Relaxed structures: La2Ni4AgSi3

One point defect at a time was put into La2Ni4AgSi3: Si-on-Ni antisite (site 2 of 3); Ni-on-La antisite. The perfect cell has 30 atoms. Its lattice was held, and the atoms relaxed.

La2Ni4AgSi3 (P-4m2), relaxed in r2SCAN:
{"group": "P-4m2", "cell": {"a": 4.168, "c": 9.621}, "sites": [["Ag", "1c", 0.5, 0.5, 0.5], ["La", "2g", 0, 0.5, 0.754], ["Ni", "1a", 0, 0, 0], ["Ni", "1b", 0.5, 0.5, 0], ["Ni", "2g", 0, 0.5, 0.3575], ["Si", "1d", 0, 0, 0.5], ["Si", "2g", 0, 0.5, 0.1165]]}

La2Ni4AgSi3 (P-4m2), relaxed in PBEsol:
{"group": "P-4m2", "cell": {"a": 4.118, "c": 9.608}, "sites": [["Ag", "1c", 0.5, 0.5, 0.5], ["La", "2g", 0, 0.5, 0.754], ["Ni", "1a", 0, 0, 0], ["Ni", "1b", 0.5, 0.5, 0], ["Ni", "2g", 0, 0.5, 0.3563], ["Si", "1d", 0, 0, 0.5], ["Si", "2g", 0, 0.5, 0.1168]]}

A neutral Si-on-Ni antisite (site 2 of 3) in La2Ni4AgSi3 (P-4m2), 30-atom cell, relaxed in r2SCAN:
{"group": "C222", "cell": {"a": 5.894, "b": 17.682, "c": 9.621}, "sites": [["Ag", "2c", 0, 0.5, 0.5], ["Ag", "4h", 0, 0.1702, 0.5], ["La", "4k", 0.25, 0.25, 0.7574], ["La", "8l", 0.2478, 0.4164, 0.2488], ["Ni", "2a", 0, 0, 0], ["Ni", "4g", 0, 0.1639, 0], ["Ni", "4g", 0, 0.3351, 0], ["Ni", "4k", 0.25, 0.25, 0.3539], ["Ni", "8l", 0.2474, 0.0842, 0.6347], ["Si", "2b", 0, 0.5, 0], ["Si", "2d", 0, 0, 0.5], ["Si", "4h", 0, 0.3318, 0.5], ["Si", "4k", 0.25, 0.25, 0.1143], ["Si", "8l", 0.2403, 0.0848, 0.8726]]}

A neutral Si-on-Ni antisite (site 2 of 3) in La2Ni4AgSi3 (P-4m2), 30-atom cell, relaxed in PBEsol:
{"group": "C222", "cell": {"a": 5.824, "b": 17.473, "c": 9.608}, "sites": [["Ag", "2c", 0, 0.5, 0.5], ["Ag", "4h", 0, 0.1713, 0.5], ["La", "4k", 0.25, 0.25, 0.758], ["La", "8l", 0.2471, 0.4163, 0.2496], ["Ni", "2a", 0, 0, 0], ["Ni", "4g", 0, 0.1637, 0], ["Ni", "4g", 0, 0.3367, 0], ["Ni", "4k", 0.25, 0.25, 0.3506], ["Ni", "8l", 0.2466, 0.0845, 0.635], ["Si", "2b", 0, 0.5, 0], ["Si", "2d", 0, 0, 0.5], ["Si", "4h", 0, 0.3315, 0.5], ["Si", "4k", 0.25, 0.25, 0.1127], ["Si", "8l", 0.2387, 0.0847, 0.8713]]}

A neutral Ni-on-La antisite in La2Ni4AgSi3 (P-4m2), 30-atom cell, relaxed in r2SCAN:
30
Lattice="4.1678 4.1678 0 -8.3356 4.1678 0 0 0 9.6213" pbc="T T T"
Ni -0.154 4.344 0.024
Ni -2.093 2.054 0.133
Ni -6.017 6.075 0.053
Ni -4.272 8.211 0.071
Si 1.872 3.995 1.056
Si -6.263 4.054 1.107
Si -2.093 4.229 1.207
La -4.112 2.192 2.38
Ni -0.095 3.437 2.376
La -4.279 6.23 2.43
Ni 2.09 4.148 3.378
Ni -6.318 4.174 3.421
Ni -2.199 4.164 3.517
Si -0.018 4.254 4.599
Ag -1.469 2.061 4.665
Ag 1.509 2.098 4.733
Si -4.199 4.165 4.813
Si -4.22 8.231 4.801
Ag -2.085 6.29 4.872
Ni -3.919 2.012 5.919
Ni -4.391 6.213 6.006
Ni -0.04 1.69 6.771
La -2.017 4.071 7.214
La -6.234 4.142 7.265
La 1.991 4.067 7.277
Si -4.16 2.096 8.4
Si -4.095 6.169 8.394
Si 0.092 2.107 8.999
Ni -4.126 4.129 9.597
Ni -2.088 6.21 9.562

A neutral Ni-on-La antisite in La2Ni4AgSi3 (P-4m2), 30-atom cell, relaxed in PBEsol:
30
Lattice="4.1184 4.1184 0 -8.2369 4.1184 0 0 0 9.6075" pbc="T T T"
Ni -0.164 4.316 0.022
Ni -5.916 6 0.042
Ni -2.086 2.038 0.13
Ni -4.207 8.094 0.054
Si 1.85 3.942 1.04
Si -6.184 4.007 1.113
Si -2.083 4.185 1.217
La -4.063 2.148 2.386
Ni -0.104 3.333 2.354
La -4.23 6.161 2.433
Ni -6.246 4.134 3.41
Ni 2.065 4.099 3.35
Ni -2.176 4.117 3.514
Si -0.017 4.193 4.596
Ag -1.465 2.027 4.675
Ag 1.495 2.081 4.744
Si -4.16 4.11 4.805
Si -4.167 8.137 4.791
Ag -2.058 6.224 4.874
Ni -3.86 1.99 5.928
Ni -4.351 6.141 5.997
Ni -0.047 1.699 6.786
La -1.979 4.024 7.193
La 1.967 4.017 7.277
La -6.168 4.102 7.253
Si -4.031 6.085 8.348
Si -4.112 2.086 8.364
Si 0.103 2.093 9.021
Ni -2.065 6.144 9.545
Ni -4.073 4.078 9.583
